Relaxed point defects in NaScTiO4 (Pnma)

Each is one defect in a periodic cell, named by the atoms that it adds and removes. Nearby atoms may have rearranged, and its site needn't be the most stable one. Unless it was free, the lattice is the bulk crystal's, which may come from another functional.

Ti in place of one Sc atom (Na16O64Sc15Ti17, charge +1), loosely relaxed in r2SCAN+rVV10:
112
Lattice="-9.4059 -6.0757 0 9.4059 -6.0757 0 0 -6.0757 10.7902" pbc="T T T"
O 5.792 -8.379 0.251
O -3.614 -8.333 0.252
O -3.669 -5.318 0.323
O 5.8 -5.319 0.252
O -0.676 -11.394 0.723
O -0.695 -8.362 0.723
O -0.715 -5.319 0.722
O -0.694 -2.274 0.721
Sc -5.504 -8.35 1.141
Sc 3.901 -8.365 1.138
Ti -5.438 -5.315 1.052
Sc 3.888 -5.316 1.103
Ti 0.579 -9.866 1.235
Ti -8.828 -6.825 1.237
Ti 0.547 -6.826 1.247
Ti 0.548 -3.789 1.247
O 1.84 -11.395 1.593
Na -2.408 -9.884 1.589
O 1.776 -8.354 1.639
Na -2.427 -6.85 1.631
Na 6.997 -6.844 1.592
O 1.758 -5.317 1.64
Na -2.423 -3.794 1.627
O 1.776 -2.28 1.638
O 4.364 -9.981 2.43
O -5.045 -6.728 2.428
O -5.035 -9.867 2.487
O 4.37 -6.845 2.484
O -0.291 -12.906 2.901
O -0.29 -9.88 2.899
O -0.322 -6.836 2.905
O -0.321 -3.799 2.904
O -2.945 -11.393 3.732
O 6.45 -8.371 3.721
O -2.957 -8.339 3.721
Na 2.27 -9.89 3.767
Na -7.143 -6.818 3.767
Na 2.265 -6.832 3.785
O -2.951 -5.316 3.752
Na 2.268 -3.795 3.787
Ti -4.138 -9.872 4.138
Ti 5.26 -6.837 4.139
Ti 5.251 -9.883 4.156
Ti -4.164 -6.824 4.158
Sc -0.793 -11.391 4.283
Sc -0.796 -8.358 4.284
Sc 8.609 -8.356 4.284
Sc -0.802 -5.315 4.292
O 3.993 -11.394 4.679
O 3.994 -8.373 4.653
O -5.411 -8.333 4.653
O 4.003 -5.319 4.671
O 1.109 -11.394 5.14
O -8.3 -8.356 5.14
O 1.107 -8.355 5.138
O 1.104 -5.317 5.144
O -1.113 -12.913 5.631
O -1.113 -9.874 5.633
O 8.295 -9.871 5.64
O -1.11 -6.84 5.637
O -4.003 -12.921 6.109
O -4.002 -9.866 6.109
O 5.411 -9.875 6.109
O -3.995 -6.837 6.11
Sc 0.796 -12.913 6.488
Sc -8.614 -9.873 6.493
Sc 0.796 -9.874 6.486
Sc 0.793 -6.838 6.491
Ti -5.259 -11.396 6.636
Ti -5.266 -8.361 6.633
Ti 4.14 -8.356 6.633
Ti 4.139 -11.396 6.654
Na -2.271 -14.435 6.997
O 2.944 -12.915 7.04
Na -2.264 -11.395 6.997
Na 7.132 -11.397 7.001
O -6.463 -9.876 7.037
O 2.944 -9.874 7.039
Na -2.269 -8.353 6.996
O 2.943 -6.836 7.037
O 0.31 -14.426 7.877
O 0.315 -11.393 7.871
O 0.31 -8.36 7.876
O 0.313 -5.318 7.879
O -4.384 -11.394 8.318
O 5.018 -11.394 8.311
O -4.404 -8.369 8.315
O 5.002 -8.344 8.316
O -1.767 -15.95 9.155
Na 2.427 -14.429 9.186
O -1.777 -12.904 9.163
Na -6.994 -11.393 9.17
Na 2.431 -11.39 9.185
O -1.779 -9.883 9.163
Na 2.428 -8.351 9.184
O -1.766 -6.835 9.155
Ti -0.549 -14.44 9.542
Ti -0.533 -11.394 9.538
Ti 8.854 -11.395 9.539
Ti -0.548 -8.35 9.541
Sc -3.869 -12.928 9.663
Sc 5.497 -12.915 9.693
Sc -3.872 -9.86 9.664
Sc 5.496 -9.874 9.694
O 0.72 -15.943 10.053
O 0.702 -12.908 10.061
O 0.702 -9.878 10.06
O 0.719 -6.844 10.053
O 3.594 -12.936 10.553
O -5.804 -12.811 10.612
O -5.807 -9.977 10.61
O 3.592 -9.85 10.552
